Relaxed structures from a DFT study of Bi on As's site at the coherent twin boundary on (111) in GaAs (F-43m); a rotation twin

They can include metastable forms, forms that only their symmetry keeps from distorting, and reference structures, such as a clean host or a free molecule. Many lattices were held, and may come from another functional. Learned potentials proposed many of the starting structures, and made any amorphous part.

A periodic cell with the fault and a point defect at one site (119 As, 1 Bi and 120 Ga atoms), relaxed in r2SCAN:
240
Lattice="12.0318 -6.9465 0 0 13.8931 0 0 0 32.7749" pbc="T T T"
As 6.012 -3.471 2.437
As 10.011 -3.464 2.414
As 0 0 2.428
As 4.011 0 2.427
As 8.018 0.003 2.437
As 2.005 3.474 2.427
As 6.032 3.483 2.413
As 10.031 3.475 2.437
As 0 6.942 2.437
As 4.011 6.942 2.437
As 8.025 6.949 2.437
As 2.006 10.401 2.414
Ga 12.013 -4.619 3.218
Ga 4.031 2.327 3.218
Ga 2.006 12.713 3.218
Ga 8.018 -4.628 3.251
Ga 6.013 -1.156 3.256
Ga 10.023 -1.156 3.251
Ga 8.025 2.319 3.251
Ga 2.006 5.785 3.256
Ga 6.021 5.79 3.251
Ga 10.031 5.791 3.256
Ga 0.002 9.258 3.251
Ga 4.01 9.258 3.251
As 8.02 -4.626 5.707
As 12.007 -4.616 5.661
As 6.013 -1.155 5.714
As 10.022 -1.157 5.706
As 4.036 2.33 5.661
As 8.024 2.32 5.707
As 2.006 5.785 5.714
As 6.021 5.789 5.707
As 10.031 5.791 5.714
As 0.003 9.259 5.706
As 4.009 9.258 5.707
As 2.007 12.707 5.661
Ga 2.006 1.158 6.347
Ga 10.025 -5.783 6.532
Ga 8.018 -2.313 6.538
Ga 12.027 -2.315 6.532
Ga 6.019 1.163 6.532
Ga 10.028 1.159 6.53
Ga 4.017 4.631 6.532
Ga 8.026 4.634 6.538
Ga 2.006 8.1 6.538
Ga 6.017 8.105 6.53
Ga 0.004 11.574 6.532
Ga 4.009 11.573 6.532
As 8.013 -2.311 9.007
As 12.002 -2.275 9.006
Bi 2.006 1.157 9
As 6.066 1.163 9.006
As 10.026 1.158 8.999
As 8.03 4.636 9.007
As 12.011 4.585 9.006
As 4.04 4.672 9.006
As 2.005 8.095 9.007
As 6.016 8.104 9
As 9.976 8.11 9.006
As 4.031 11.532 9.006
Ga 6.01 -1.155 9.831
Ga 10.003 -1.136 9.831
Ga 8.05 2.325 9.831
Ga 12.024 2.285 9.831
Ga 2.005 5.783 9.831
Ga 6.039 5.81 9.831
Ga 10.032 5.792 9.831
Ga 4.017 9.232 9.831
Ga 7.99 9.272 9.831
Ga 11.884 -4.547 9.889
Ga 4.158 2.401 9.89
Ga 2.005 12.565 9.89
As 8.017 -4.626 12.288
As 12.005 -4.614 12.327
As 6.018 -1.158 12.285
As 10.021 -1.156 12.288
As 4.039 2.332 12.327
As 8.026 2.321 12.288
As 2.005 5.791 12.285
As 6.023 5.791 12.288
As 10.026 5.789 12.285
As 0.002 9.256 12.288
As 4.01 9.256 12.288
As 2.006 12.704 12.327
Ga 10.006 -3.461 13.137
Ga 4.016 -0.003 13.103
Ga 8.021 0.005 13.105
Ga 12.028 -0.003 13.106
Ga 2.006 3.479 13.103
Ga 6.037 3.485 13.137
Ga 10.032 3.472 13.105
Ga 4.015 6.943 13.105
Ga 12.028 6.945 13.104
Ga 8.022 6.952 13.105
Ga 2.006 10.397 13.137
Ga 6.011 10.418 13.106
As 6.013 -3.473 15.562
As 10.015 -3.467 15.584
As -0.001 0 15.56
As 4.012 -0.001 15.56
As 8.019 0.002 15.561
As 2.005 3.474 15.56
As 6.028 3.48 15.585
As 10.03 3.474 15.561
As 0 6.944 15.562
As 4.012 6.943 15.561
As 8.024 6.948 15.561
As 2.005 10.406 15.584
Ga 10.026 -5.789 16.382
Ga 4.01 -2.316 16.382
Ga 8.01 -2.309 16.39
Ga 2.005 1.157 16.376
Ga 6.016 1.158 16.382
Ga 10.026 1.158 16.378
Ga -0.001 4.63 16.383
Ga 4.011 4.63 16.382
Ga 8.031 4.637 16.391
Ga 2.005 8.092 16.39
Ga 6.016 8.104 16.378
Ga 0 11.577 16.382
As 10.026 -5.789 18.837
As 4.011 -2.316 18.837
As 8.016 -2.313 18.842
As 2.005 1.157 18.831
As 6.016 1.157 18.837
As 10.026 1.157 18.833
As 0 4.631 18.837
As 4.011 4.631 18.837
As 8.026 4.633 18.842
As 2.005 8.098 18.842
As 6.016 8.103 18.833
As 0 11.577 18.837
Ga 8.02 -4.631 19.652
Ga 2.005 -1.158 19.651
Ga 6.012 -1.157 19.657
Ga 10.026 -1.158 19.652
Ga 0 2.314 19.651
Ga 4.01 2.315 19.651
Ga 8.021 2.315 19.652
Ga 2.005 5.784 19.658
Ga 6.016 5.788 19.652
Ga 10.029 5.79 19.658
Ga -0.001 9.26 19.652
Ga 4.011 9.261 19.652
As 8.02 -4.631 22.104
As 2.005 -1.159 22.104
As 6.014 -1.158 22.108
As 10.026 -1.158 22.105
As 0 2.315 22.104
As 4.011 2.315 22.104
As 8.021 2.315 22.105
As 2.005 5.786 22.109
As 6.016 5.788 22.105
As 10.028 5.789 22.109
As 0 9.261 22.104
As 4.01 9.261 22.105
Ga 10.026 -3.474 22.927
Ga 0.001 0 22.928
Ga 4.008 0 22.927
Ga 8.02 0 22.927
Ga 2.005 3.47 22.928
Ga 6.016 3.472 22.927
Ga 10.026 3.472 22.927
Ga -0.001 6.945 22.928
Ga 4.01 6.945 22.927
Ga 8.02 6.946 22.927
Ga 2.005 10.419 22.927
Ga 6.015 10.419 22.928
As 6.015 -3.474 25.394
As 10.026 -3.474 25.394
As 0.001 0 25.394
As 4.009 0 25.394
As 8.021 0 25.394
As 2.005 3.471 25.394
As 6.016 3.473 25.395
As 10.027 3.472 25.394
As -0.001 6.946 25.394
As 4.011 6.945 25.394
As 8.021 6.946 25.394
As 2.005 10.419 25.394
Ga 8.021 -4.631 26.213
Ga 2.005 -1.159 26.213
Ga 6.015 -1.158 26.21
Ga 10.026 -1.158 26.213
Ga 0 2.315 26.213
Ga 4.011 2.315 26.213
Ga 8.022 2.315 26.213
Ga 2.005 5.787 26.21
Ga 6.017 5.789 26.213
Ga 10.028 5.789 26.21
Ga 0 9.261 26.213
Ga 4.011 9.261 26.213
As 8.02 -4.631 28.665
As 2.005 -1.159 28.665
As 6.013 -1.157 28.661
As 10.025 -1.158 28.665
As -0.001 2.315 28.665
As 4.01 2.315 28.665
As 8.022 2.316 28.665
As 2.005 5.785 28.661
As 6.017 5.789 28.665
As 10.028 5.789 28.661
As 0 9.26 28.665
As 4.01 9.26 28.665
Ga 10.026 -5.789 29.48
Ga 4.011 -2.317 29.48
Ga 8.017 -2.314 29.478
Ga 2.005 1.157 29.482
Ga 6.017 1.158 29.479
Ga 10.027 1.157 29.484
Ga -0.001 4.631 29.48
Ga 4.011 4.631 29.48
Ga 8.025 4.633 29.477
Ga 2.005 8.099 29.478
Ga 6.016 8.104 29.484
Ga 0 11.576 29.48
As 10.026 -5.788 31.933
As 8.013 -2.311 31.931
As 12.03 -2.316 31.933
As 2.005 1.157 31.936
As 6.017 1.159 31.933
As 10.026 1.157 31.939
As 4.012 4.631 31.933
As 8.029 4.635 31.93
As 2.005 8.095 31.931
As 6.016 8.104 31.94
As 0.001 11.576 31.933
As 4.01 11.576 31.933
Ga 10.018 -3.468 32.738
Ga 4.013 -0.001 32.749
Ga 2.005 3.475 32.75
Ga 6.025 3.478 32.738
Ga 12.03 6.945 32.75
Ga 2.006 10.41 32.738
Ga 6.014 -3.473 32.756
Ga 8.02 0.002 32.755
Ga 10.029 3.474 32.755
Ga -0.001 6.944 32.756
Ga 4.012 6.944 32.755
Ga 8.023 6.948 32.755

A periodic cell with the fault and a point defect at one site (119 As, 1 Bi and 120 Ga atoms), relaxed in r2SCAN:
240
Lattice="12.0318 -6.9465 0 0 13.8931 0 0 0 32.7749" pbc="T T T"
As 6.014 -3.473 2.434
As 10.027 -3.473 2.435
As 4.01 -0.032 2.391
As 8.025 -0.003 2.436
As 1.977 3.489 2.391
As 6.043 3.489 2.39
As 10.025 3.474 2.434
As -0.001 6.945 2.434
As 8.021 6.945 2.434
As 12.027 6.944 2.437
As 4.01 6.951 2.436
As 2.006 10.42 2.434
Ga 4.011 2.316 3.063
Ga 8.021 -4.631 3.249
Ga 0 9.262 3.249
Ga 12.03 -4.637 3.254
Ga 6.021 -1.157 3.255
Ga 10.03 -1.16 3.261
Ga 8.023 2.31 3.254
Ga 2.008 5.793 3.255
Ga 6.012 5.793 3.254
Ga 10.022 5.787 3.261
Ga 4.011 9.267 3.261
Ga 1.999 12.736 3.255
As 8.021 -4.632 5.703
As 11.982 -4.633 5.714
As 6.042 -1.2 5.714
As 10.033 -1.162 5.717
Bi 4.01 2.314 5.702
As 8.07 2.314 5.714
As 1.982 5.832 5.714
As 6.039 5.832 5.714
As 10.02 5.784 5.717
As 0 9.261 5.703
As 4.011 9.269 5.717
As 1.979 12.693 5.714
Ga 8.042 -2.339 6.539
Ga 10.057 1.152 6.54
Ga 8.018 4.629 6.55
Ga 12.012 4.608 6.539
Ga 1.996 8.133 6.539
Ga 6.026 8.133 6.54
Ga 9.997 8.098 6.539
Ga 4.011 -2.312 6.55
Ga 1.859 1.073 6.598
Ga 6.163 1.073 6.598
Ga 0.004 4.629 6.55
Ga 4.011 4.799 6.598
As 4.011 -2.31 9.019
As 8.027 -2.32 9.011
As 1.979 1.142 9.05
As 6.044 1.142 9.05
As 10.034 1.155 9.011
As 0.006 4.628 9.019
As 8.017 4.628 9.019
As 12.027 4.627 9.011
As 4.011 4.663 9.05
As 2.005 8.111 9.011
As 6.017 8.111 9.011
As 10.021 8.101 9.011
Ga 8.022 -4.631 9.837
Ga 10.03 -1.16 9.833
Ga 4.011 2.315 9.805
Ga 10.024 5.786 9.833
Ga 0.001 9.262 9.837
Ga 4.011 9.266 9.833
Ga 12.016 -4.632 9.853
Ga 6.024 -1.172 9.853
Ga 8.037 2.315 9.853
Ga 1.998 5.802 9.852
Ga 6.024 5.802 9.853
Ga 1.997 12.722 9.853
As 8.023 -4.631 12.291
As 12.026 -4.628 12.301
As 6.019 -1.165 12.301
As 10.028 -1.157 12.288
As 4.012 2.316 12.269
As 8.03 2.318 12.301
As 2.002 5.794 12.301
As 6.023 5.794 12.301
As 10.028 5.789 12.288
As 0.002 9.262 12.291
As 4.012 9.262 12.288
As 2.005 12.728 12.301
Ga 10.023 -3.47 13.113
Ga 0 -0.001 13.109
Ga 4.012 0.002 13.101
Ga 8.024 -0.001 13.109
Ga 12.028 0.003 13.113
Ga 2.008 3.472 13.101
Ga 6.015 3.472 13.101
Ga 10.033 3.477 13.113
Ga 4.012 6.949 13.108
Ga 8.028 6.949 13.113
Ga 2.007 10.414 13.113
Ga 6.017 10.414 13.113
As 6.018 -3.475 15.565
As 10.026 -3.471 15.566
As 0.001 0.001 15.563
As 4.012 0.002 15.557
As 8.023 0.001 15.563
As 2.008 3.473 15.557
As 6.016 3.473 15.557
As 10.03 3.475 15.566
As 0 6.949 15.565
As 4.012 6.948 15.563
As 8.025 6.949 15.566
As 2.007 10.418 15.566
Ga 10.029 -5.787 16.381
Ga 4.012 -2.314 16.376
Ga 8.021 -2.314 16.381
Ga 2.007 1.159 16.376
Ga 6.016 1.159 16.376
Ga 10.027 1.159 16.381
Ga 0.002 4.631 16.376
Ga 4.012 4.631 16.376
Ga 8.022 4.631 16.376
Ga 2.007 8.103 16.382
Ga 6.017 8.104 16.382
Ga 0.003 11.579 16.382
As 10.028 -5.788 18.835
As 4.011 -2.314 18.831
As 8.022 -2.314 18.835
As 2.006 1.159 18.831
As 6.016 1.159 18.831
As 10.027 1.159 18.835
As 0.002 4.631 18.831
As 4.011 4.631 18.831
As 8.021 4.631 18.831
As 2.006 8.104 18.835
As 6.017 8.104 18.835
As 0.002 11.578 18.835
Ga 8.021 -4.63 19.65
Ga 2.007 -1.157 19.649
Ga 6.015 -1.157 19.649
Ga 10.028 -1.157 19.648
Ga 0.001 2.316 19.648
Ga 4.011 2.316 19.648
Ga 8.021 2.317 19.649
Ga 2.006 5.788 19.649
Ga 6.016 5.788 19.649
Ga 10.026 5.789 19.649
Ga 0.001 9.262 19.65
Ga 4.011 9.264 19.649
As 8.021 -4.63 22.102
As 2.006 -1.157 22.101
As 6.015 -1.158 22.101
As 10.027 -1.157 22.101
As 0 2.317 22.101
As 4.011 2.316 22.101
As 8.021 2.317 22.101
As 2.005 5.789 22.101
As 6.016 5.788 22.101
As 10.026 5.789 22.101
As 0 9.262 22.102
As 4.011 9.263 22.101
Ga 6.016 -3.473 22.924
Ga 10.026 -3.473 22.924
Ga 0 0.001 22.921
Ga 4.01 0.001 22.924
Ga 8.02 0.001 22.92
Ga 2.005 3.473 22.924
Ga 6.015 3.473 22.924
Ga 10.026 3.473 22.923
Ga 0 6.947 22.924
Ga 4.01 6.946 22.92
Ga 8.021 6.947 22.924
Ga 2.005 10.42 22.924
As 6.015 -3.474 25.391
As 10.025 -3.472 25.391
As 0.001 0.002 25.387
As 4.01 0 25.391
As 8.019 0.002 25.386
As 12.03 0.001 25.391
As 2.005 3.474 25.391
As 6.015 3.474 25.391
As 10.027 3.474 25.391
As 4.01 6.945 25.386
As 8.021 6.947 25.391
As 2.005 10.419 25.391
Ga 8.021 -4.63 26.211
Ga 2.005 -1.157 26.208
Ga 6.016 -1.158 26.208
Ga 10.023 -1.155 26.205
Ga -0.001 2.316 26.208
Ga 4.011 2.316 26.211
Ga 8.021 2.316 26.208
Ga 2.005 5.79 26.208
Ga 6.016 5.79 26.208
Ga 10.03 5.791 26.205
Ga 0 9.263 26.21
Ga 4.011 9.259 26.205
As 8.02 -4.631 28.664
As 12.03 -4.63 28.66
As 6.015 -1.159 28.66
As 10.018 -1.154 28.656
As 4.009 2.315 28.663
As 8.021 2.316 28.66
As 2.003 5.789 28.66
As 6.016 5.789 28.66
As 10.032 5.793 28.656
As -0.001 9.262 28.664
As 4.009 9.254 28.656
As 2.004 12.734 28.66
Ga 10.027 -5.788 29.48
Ga 8.019 -2.316 29.48
Ga 12.023 -2.311 29.464
Ga 2.003 1.157 29.477
Ga 6.017 1.157 29.477
Ga 10.025 1.159 29.48
Ga 4.01 4.633 29.477
Ga 8.028 4.636 29.464
Ga 2.003 8.103 29.48
Ga 6.016 8.103 29.48
Ga 0.001 11.578 29.48
Ga 4.01 11.569 29.464
As 10.027 -5.787 31.936
As 8.018 -2.315 31.936
As 12.015 -2.307 31.913
As 2.004 1.157 31.93
As 6.016 1.157 31.93
As 10.024 1.16 31.936
As 4.009 4.632 31.93
As 8.036 4.64 31.913
As 2.003 8.102 31.936
As 6.016 8.102 31.936
As 0.001 11.578 31.936
As 4.009 11.559 31.914
Ga 4.01 -0.024 32.721
Ga 1.984 3.485 32.721
Ga 6.036 3.485 32.72
Ga 10.024 -3.471 32.753
Ga 0 0 32.754
Ga 8.019 0 32.753
Ga 12.028 0 32.752
Ga 10.027 3.475 32.752
Ga 4.01 6.945 32.753
Ga 8.023 6.947 32.752
Ga 2.005 10.417 32.753
Ga 6.014 10.417 32.752

A periodic cell with the fault and a point defect at one site (119 As, 1 Bi and 120 Ga atoms), relaxed in r2SCAN:
240
Lattice="12.0318 -6.9465 0 0 13.8931 0 0 0 32.7749" pbc="T T T"
As 10.023 -3.471 2.431
As 0.002 0 2.434
As 4.012 0 2.434
As 8.021 0 2.434
As 12.029 0.001 2.431
As 2.007 3.473 2.434
As 6.017 3.473 2.434
As 10.032 3.476 2.431
As 4.012 6.945 2.434
As 8.027 6.948 2.431
As 2.007 10.414 2.431
As 6.017 10.415 2.431
Ga 12.029 -4.628 3.243
Ga 6.017 -1.163 3.243
Ga 8.027 2.319 3.243
Ga 2.002 5.791 3.243
Ga 6.023 5.791 3.243
Ga 2.008 12.729 3.243
Ga 8.022 -4.631 3.252
Ga 10.026 -1.157 3.252
Ga 4.012 2.315 3.255
Ga 10.03 5.79 3.252
Ga 0.001 9.261 3.252
Ga 4.012 9.26 3.252
As 8.023 -4.632 5.707
As 12.024 -4.626 5.693
As 6.017 -1.168 5.694
As 10.026 -1.157 5.706
As 4.012 2.315 5.707
As 8.031 2.32 5.694
As 1.998 5.794 5.693
As 6.026 5.794 5.694
As 10.03 5.789 5.706
As 0.001 9.262 5.707
As 4.012 9.26 5.706
As 2.006 12.725 5.694
Ga 10.028 -5.789 6.53
Ga 4.013 -2.317 6.528
Ga 8.023 -2.317 6.53
Ga 1.99 1.148 6.498
Ga 6.034 1.148 6.499
Ga 10.029 1.158 6.53
Ga 0.001 4.632 6.528
Ga 8.024 4.631 6.528
Ga 4.012 4.65 6.499
Ga 2.006 8.105 6.53
Ga 6.018 8.105 6.53
Ga 0.002 11.576 6.53
As 10.029 -5.788 9
As 8.021 -2.316 9
As 12.029 -2.314 8.999
As 1.981 1.141 8.958
As 6.044 1.142 8.958
As 10.027 1.159 9
As 8.028 4.633 8.999
As 4.012 4.661 8.958
As 2.005 8.102 9
As 6.018 8.102 9
As 0.003 11.577 9
As 4.012 11.571 8.999
Ga 4.011 2.315 9.641
Ga 8.022 -4.632 9.82
Ga 6.012 -1.163 9.822
Ga 10.023 -1.156 9.824
Ga 0 2.32 9.822
Ga 8.023 2.321 9.822
Ga 2.001 5.786 9.822
Ga 6.023 5.785 9.822
Ga 10.033 5.791 9.824
Ga 0.001 9.261 9.82
Ga 4.012 9.255 9.824
Ga 2.011 12.73 9.822
As 8.023 -4.631 12.274
As 11.984 -4.629 12.281
As 6.039 -1.203 12.281
As 10.02 -1.154 12.279
Bi 4.012 2.314 12.28
As 8.072 2.318 12.281
As 1.979 5.829 12.281
As 6.044 5.829 12.281
As 10.035 5.793 12.28
As 0.001 9.261 12.275
As 4.012 9.253 12.28
As 1.984 12.69 12.281
Ga 9.999 -3.465 13.101
Ga 0.004 0.001 13.105
Ga 8.019 0.002 13.105
Ga 12.01 0.019 13.102
Ga 10.056 3.481 13.102
Ga 4.011 6.942 13.105
Ga 8.044 6.966 13.101
Ga 1.999 10.389 13.102
Ga 6.024 10.39 13.102
Ga 4.012 -0.171 13.163
Ga 1.859 3.557 13.163
Ga 6.164 3.557 13.163
As 10.023 -3.469 15.56
As 0 -0.001 15.56
As 4.012 -0.034 15.602
As 8.024 -0.001 15.559
As 12.026 0.001 15.561
As 1.978 3.49 15.602
As 6.044 3.489 15.601
As 10.031 3.478 15.561
As 4.011 6.948 15.559
As 8.029 6.948 15.56
As 2.008 10.413 15.561
As 6.015 10.413 15.561
Ga 10.028 -5.784 16.379
Ga 8.017 -2.319 16.379
Ga 12.011 -2.304 16.412
Ga 2.002 1.154 16.378
Ga 6.021 1.155 16.378
Ga 10.027 1.163 16.38
Ga 4.012 4.636 16.378
Ga 8.042 4.642 16.412
Ga 2.001 8.1 16.379
Ga 6.021 8.101 16.379
Ga 0.005 11.575 16.379
Ga 4.011 11.552 16.412
As 10.028 -5.787 18.836
As 8.018 -2.315 18.835
As 2.004 1.157 18.835
As 6.016 1.157 18.835
As 10.024 1.16 18.836
As 4.01 4.632 18.835
As 2.004 8.102 18.835
As 6.017 8.101 18.835
As 0.003 11.578 18.835
As 12.019 -2.309 18.859
As 8.033 4.638 18.859
As 4.01 11.564 18.858
Ga 8.02 -4.631 19.652
Ga 2.005 -1.159 19.656
Ga 6.015 -1.159 19.656
Ga 10.015 -1.152 19.664
Ga -0.001 2.315 19.656
Ga 4.01 2.315 19.65
Ga 8.02 2.316 19.656
Ga 2.004 5.789 19.656
Ga 6.016 5.788 19.656
Ga 10.037 5.794 19.664
Ga 4.01 9.25 19.664
Ga -0.001 9.262 19.652
As 8.02 -4.631 22.106
As 12.03 -4.631 22.109
As 2.004 -1.158 22.109
As 6.015 -1.158 22.109
As 10.02 -1.155 22.114
As 4.009 2.315 22.104
As 8.02 2.316 22.109
As 2.003 5.789 22.109
As 6.015 5.789 22.109
As 10.03 5.792 22.114
As -0.001 9.262 22.106
As 4.009 9.256 22.114
Ga 10.024 -3.473 22.93
Ga 0.001 0.002 22.936
Ga 4.009 0 22.929
Ga 8.016 0.002 22.935
Ga 12.029 0 22.93
Ga 2.004 3.473 22.929
Ga 6.013 3.473 22.929
Ga 10.025 3.473 22.93
Ga 4.009 6.943 22.935
Ga 8.02 6.947 22.93
Ga 2.004 10.419 22.93
Ga 6.014 10.419 22.93
As 6.015 -3.474 25.397
As 10.025 -3.473 25.397
As 0 0.001 25.402
As 4.009 0 25.397
As 8.019 0.001 25.401
As 12.03 0 25.397
As 2.004 3.473 25.396
As 6.014 3.473 25.397
As 10.025 3.474 25.397
As 4.009 6.945 25.401
As 8.02 6.947 25.397
As 2.004 10.42 25.397
Ga 8.02 -4.631 26.216
Ga 2.006 -1.158 26.217
Ga 6.014 -1.158 26.216
Ga 10.025 -1.157 26.216
Ga -0.001 2.317 26.217
Ga 4.01 2.316 26.216
Ga 8.02 2.317 26.216
Ga 2.003 5.788 26.217
Ga 6.016 5.788 26.216
Ga 10.026 5.789 26.216
Ga -0.001 9.262 26.216
Ga 4.01 9.262 26.216
As 8.021 -4.631 28.668
As 2.006 -1.158 28.669
As 6.014 -1.158 28.668
As 10.026 -1.158 28.668
As 0 2.316 28.669
As 4.01 2.315 28.668
As 8.02 2.316 28.668
As 2.004 5.787 28.668
As 6.016 5.788 28.668
As 10.026 5.788 28.668
As 0 9.262 28.668
As 4.01 9.262 28.668
Ga 10.027 -5.789 29.483
Ga 4.011 -2.316 29.485
Ga 8.02 -2.316 29.483
Ga 2.005 1.158 29.485
Ga 6.016 1.158 29.484
Ga 10.026 1.158 29.483
Ga -0.001 4.631 29.485
Ga 4.011 4.631 29.484
Ga 8.021 4.631 29.485
Ga 2.005 8.103 29.483
Ga 6.016 8.104 29.483
Ga 0 11.578 29.483
As 10.029 -5.788 31.937
As 4.011 -2.316 31.939
As 8.02 -2.315 31.937
As 2.006 1.157 31.939
As 6.016 1.158 31.938
As 10.026 1.158 31.937
As 0 4.631 31.939
As 4.011 4.63 31.938
As 8.022 4.631 31.939
As 2.006 8.102 31.937
As 6.017 8.102 31.937
As 0.002 11.578 31.937
Ga 10.025 -3.472 32.752
Ga 0.001 0 32.755
Ga 4.012 0 32.755
Ga 8.022 0 32.755
Ga 12.03 0.001 32.752
Ga 2.007 3.473 32.755
Ga 6.017 3.473 32.756
Ga 10.03 3.474 32.753
Ga 4.012 6.946 32.754
Ga 8.025 6.947 32.753
Ga 2.007 10.417 32.753
Ga 6.016 10.417 32.753
